Relaxed crystal structures

SrBe4O5 (C2), relaxed in r2SCAN:
{"group": "C2", "cell": {"a": 4.606, "b": 7.971, "c": 15.755, "beta": 96.81}, "sites": [["Sr", "2a", 0, 0.6667, 0], ["Sr", "4c", 0.1093, 0.3348, 0.2818], ["Be", "4c", 0.0571, 0.0011, 0.1426], ["Be", "4c", 0.0411, 0.3336, 0.1015], ["Be", "4c", 0.0759, 0.6675, 0.184], ["Be", "4c", 0.1305, 0.6627, 0.3892], ["Be", "4c", 0.1552, 0.0054, 0.4465], ["Be", "4c", 0.1676, 0.3192, 0.4576], ["O", "2a", 0, 0.3309, 0], ["O", "4c", 0.7226, 0.0012, 0.1413], ["O", "4c", 0.7239, 0.334, 0.142], ["O", "4c", 0.7251, 0.6682, 0.1438], ["O", "4c", 0.1274, 0.6669, 0.2861], ["O", "4c", 0.81, 0.3268, 0.4357], ["O", "4c", 0.8053, -0.0034, 0.435], ["O", "4c", 0.7952, 0.6652, 0.4126]]}

SrBe4O5 (C2), relaxed in HSEsol:
{"group": "C2", "cell": {"a": 4.573, "b": 7.917, "c": 15.626, "beta": 96.83}, "sites": [["Sr", "2a", 0, 0.6667, 0], ["Sr", "4c", 0.1086, 0.3354, 0.2818], ["Be", "4c", 0.0568, 0.0014, 0.1426], ["Be", "4c", 0.0409, 0.3337, 0.1016], ["Be", "4c", 0.0758, 0.6678, 0.184], ["Be", "4c", 0.1306, 0.6642, 0.3892], ["Be", "4c", 0.1567, 0.0075, 0.4477], ["Be", "4c", 0.1675, 0.3205, 0.4577], ["O", "2a", 0, 0.3305, 0], ["O", "4c", 0.7217, 0.0015, 0.1413], ["O", "4c", 0.7237, 0.334, 0.142], ["O", "4c", 0.7251, 0.6687, 0.1441], ["O", "4c", 0.1288, 0.6671, 0.2862], ["O", "4c", 0.8102, 0.3284, 0.4355], ["O", "4c", 0.8049, -0.0014, 0.4358], ["O", "4c", 0.795, 0.667, 0.4122]]}

SrBe4O5 (Cmm2), relaxed in r2SCAN:
{"group": "Cmm2", "cell": {"a": 5.25, "b": 8.733, "c": 4.613}, "sites": [["Sr", "2b", 0, 0.5, 0], ["Be", "4e", 0, 0.1774, -0.0363], ["Be", "4c", 0.25, 0.25, 0.4694], ["O", "2a", 0, 0, -0.0713], ["O", "4c", 0.25, 0.25, 0.1366], ["O", "4e", 0, 0.2755, 0.6388]]}

SrBe4O5 (Pnna), relaxed in r2SCAN:
{"group": "Pnna", "cell": {"a": 4.79, "b": 14.694, "c": 5.196}, "sites": [["Sr", "4d", 0.4092, 0.25, 0.25], ["Be", "8e", 0.9093, 0.1178, 0.3481], ["Be", "8e", 0.9274, 0.0497, 0.8481], ["O", "4d", 0.9156, 0.25, 0.25], ["O", "8e", 0.0778, 0.1014, 0.6192], ["O", "8e", 0.0828, 0.0658, 0.1285]]}

SrBe4O5 (P21/c), relaxed in r2SCAN:
{"group": "P2_1/n", "cell": {"a": 4.666, "b": 15.753, "c": 5.268, "beta": 89.86}, "sites": [["Sr", "4e", 0.4627, 0.2688, 0.3384], ["Be", "4e", 0.9242, 0.1209, 0.3545], ["Be", "4e", 0.9084, 0.4184, 0.1113], ["Be", "4e", 0.9269, 0.0426, 0.8457], ["Be", "4e", 0.9211, 0.4434, 0.6281], ["O", "4e", 0.9617, 0.2217, 0.3183], ["O", "4e", 0.0813, 0.0902, 0.6224], ["O", "4e", 0.0729, 0.4019, 0.8628], ["O", "4e", 0.0755, 0.064, 0.1213], ["O", "4e", 0.0802, 0.4408, 0.3555]]}
